Relaxed surfaces of K2OsF6 (P-3m1)

Miller indices refer to the conventional cell with roughly a = 5.9 Å, c = 4.7 Å. A slab's termination, or an adsorbate's site, needn't be the most stable one. Unless it was free, the lattice is the bulk crystal's, which may come from another functional.

A (01-11) slab (24 F, 8 K and 4 Os atoms), relaxed in r2SCAN:
36
Lattice="5.8725 0 0 -2.9363 6.7503 0 0 0 28.1909" pbc="T T F"
F -1.464 3.943 7.816
F 1.464 3.943 7.816
F 2.936 1.893 8.777
K 0 1.85 9.01
Os 2.936 3.855 9.04
F 2.936 5.832 9.272
K 0 5.908 9.266
F -1.504 3.826 10.384
F 1.504 3.826 10.384
F 1.476 0.92 11.139
F 4.396 0.92 11.139
F 0 5.733 12.063
K 2.936 5.52 12.243
Os 2.936 0.904 12.433
K 0 3.033 12.586
F 2.936 2.824 12.795
F 1.484 0.889 13.731
F 4.389 0.889 13.731
F -1.453 4.768 14.46
F 1.453 4.768 14.46
F 0 2.832 15.396
K 2.936 2.623 15.604
Os 0 4.753 15.758
K 0 0.138 15.948
F 0 6.674 16.128
F -1.46 4.737 17.052
F 1.46 4.737 17.052
F 1.433 1.832 17.807
F 4.44 1.832 17.807
K 0 6.502 18.925
F 2.936 6.577 18.919
Os 0 1.804 19.151
K 2.936 3.809 19.181
F 0 3.765 19.413
F 1.472 1.717 20.376
F 4.4 1.717 20.376

A (0001) slab (36 F, 12 K and 6 Os atoms), relaxed in r2SCAN:
54
Lattice="5.8725 0 0 0 10.1715 0 0 0 27.004" pbc="T T F"
F 0 1.499 7.876
K 2.936 1.679 7.911
F 2.936 6.585 7.876
K 0 6.765 7.911
F 1.507 4.189 8.025
F 4.365 4.189 8.025
F 1.429 9.275 8.025
F 4.444 9.275 8.025
Os 2.936 5.074 9.035
Os 0 10.16 9.035
F 1.461 0.893 10.027
F 4.411 0.893 10.027
F 1.475 5.978 10.026
F 4.398 5.978 10.026
F 2.936 3.511 10.148
F 0 8.598 10.149
K 0 3.407 10.305
K 2.936 8.492 10.305
K 2.936 1.669 12.23
K 0 6.755 12.23
F 0 1.653 12.499
F 1.468 4.244 12.51
F 4.404 4.244 12.51
F 2.936 6.738 12.498
F 1.468 9.33 12.511
F 4.405 9.33 12.511
Os 0 0 13.502
Os 2.936 5.086 13.502
F 1.468 0.842 14.493
F 4.405 0.842 14.493
F 2.936 3.433 14.506
F 1.468 5.928 14.494
F 4.404 5.928 14.494
F 0 8.519 14.505
K 0 3.416 14.774
K 2.936 8.502 14.774
K 2.936 1.68 16.699
K 0 6.765 16.699
F 0 1.573 16.855
F 2.936 6.66 16.856
F 1.475 4.193 16.978
F 4.398 4.193 16.978
F 1.461 9.278 16.977
F 4.411 9.278 16.977
Os 0 0.011 17.969
Os 2.936 5.098 17.969
F 1.429 0.897 18.979
F 4.444 0.897 18.979
F 1.507 5.983 18.979
F 4.365 5.983 18.979
K 0 3.406 19.093
F 2.936 3.587 19.128
K 2.936 8.492 19.093
F 0 8.673 19.128

A (02-21) slab (60 F, 20 K and 10 Os atoms), relaxed in r2SCAN:
90
Lattice="10.6439 0 0 3.24 11.2893 0 0 0 26.8294" pbc="T T F"
F 10.457 1.684 7.8
F 12.077 7.329 7.8
F 11.287 4.493 7.904
F 12.907 10.138 7.904
F 8.722 3.66 8.143
F 10.342 9.304 8.143
K 7.801 0.813 8.337
K 9.421 6.458 8.337
Os 10.377 3.162 9.006
Os 11.997 8.807 9.006
F 1.446 2.651 9.85
F 3.066 8.296 9.85
K 2.284 5.502 9.853
K 3.904 11.146 9.853
F 6.581 2.755 9.956
F 7.404 5.624 10.021
F 8.201 8.4 9.956
F 9.024 11.268 10.021
F 4.888 4.777 10.174
F 6.508 10.422 10.174
F 9.508 1.86 10.251
F 10.318 4.609 10.317
F 11.128 7.505 10.251
F 11.938 10.253 10.317
K 3.9 1.958 10.549
K 5.52 7.603 10.549
Os 6.52 4.271 11.14
Os 8.14 9.916 11.14
K 7.572 0.92 12.075
F 8.135 3.788 12.14
K 9.192 6.564 12.075
F 9.755 9.433 12.14
F 2.002 0.976 12.21
F 2.796 3.806 12.153
F 3.622 6.621 12.21
F 4.416 9.451 12.153
F 4.815 0.094 12.407
F 5.668 2.975 12.369
F 6.435 5.738 12.407
F 7.288 8.62 12.369
F 10.169 0.161 12.542
F 11.789 5.806 12.542
K 10.75 3.009 12.567
K 12.37 8.653 12.567
Os 2.778 5.312 13.415
Os 4.398 10.957 13.415
K 3.83 1.971 14.262
F 4.411 4.819 14.287
K 5.45 7.616 14.263
F 6.031 10.463 14.287
F 9.765 4.886 14.422
F 11.385 10.531 14.422
F 8.912 2.005 14.46
F 10.532 7.649 14.46
F 1.934 4.004 14.619
F 3.554 9.648 14.619
F 1.14 1.174 14.676
F 6.445 1.192 14.689
F 2.76 6.819 14.676
F 8.065 6.836 14.689
K 7.008 4.06 14.754
K 8.628 9.705 14.754
Os 8.06 0.709 15.69
Os 9.68 6.353 15.69
K 10.68 3.022 16.281
K 12.3 8.666 16.281
F 4.263 0.371 16.512
F 5.883 6.016 16.513
F 5.072 3.12 16.579
F 6.692 8.764 16.579
F 9.692 0.203 16.655
F 11.312 5.847 16.655
F 8.796 5.001 16.809
F 10.416 10.646 16.809
F 7.999 2.225 16.873
F 9.619 7.869 16.873
F 2.491 2.329 16.98
K 3.273 5.123 16.977
F 4.111 7.973 16.98
K 4.893 10.767 16.977
Os 4.203 1.817 17.824
Os 5.823 7.462 17.824
K 6.78 4.167 18.492
K 8.4 9.811 18.492
F 5.859 1.32 18.686
F 7.478 6.965 18.686
F 3.294 0.487 18.925
F 4.914 6.131 18.925
F 4.124 3.296 19.03
F 5.743 8.941 19.03

A (10-11) slab (24 F, 8 K and 4 Os atoms), relaxed in r2SCAN:
36
Lattice="5.8725 0 0 -2.9363 6.7503 0 0 0 29.296" pbc="T T F"
F 0 6.188 7.699
K 2.936 2.32 8.589
F -1.337 4.255 9.3
F 1.337 4.255 9.3
Os 0 5.696 9.52
F 1.566 0.347 9.829
F 4.306 0.347 9.829
K 0 2.364 11.005
F 2.936 2.647 11.174
F 0 5.222 11.391
K 2.936 5.435 11.519
F 1.481 0.729 12.808
F 4.391 0.729 12.808
Os 2.936 2.02 13.018
F 1.472 3.298 13.199
F 4.4 3.298 13.199
K 0 5.373 14.2
F 2.936 5.537 14.439
F 2.936 1.396 14.857
K 0 1.558 15.095
F -1.472 3.633 16.095
F 1.472 3.633 16.095
Os 2.936 4.911 16.278
F -1.481 6.2 16.489
F 1.481 6.2 16.489
K 2.936 1.493 17.778
F 0 1.708 17.906
F 2.936 4.28 18.122
K 0 4.564 18.29
F -1.566 6.581 19.466
F 1.566 6.581 19.466
Os 0 1.232 19.777
F 1.337 2.673 19.998
F 4.536 2.673 19.998
K 2.936 4.608 20.707
F 0 0.738 21.597
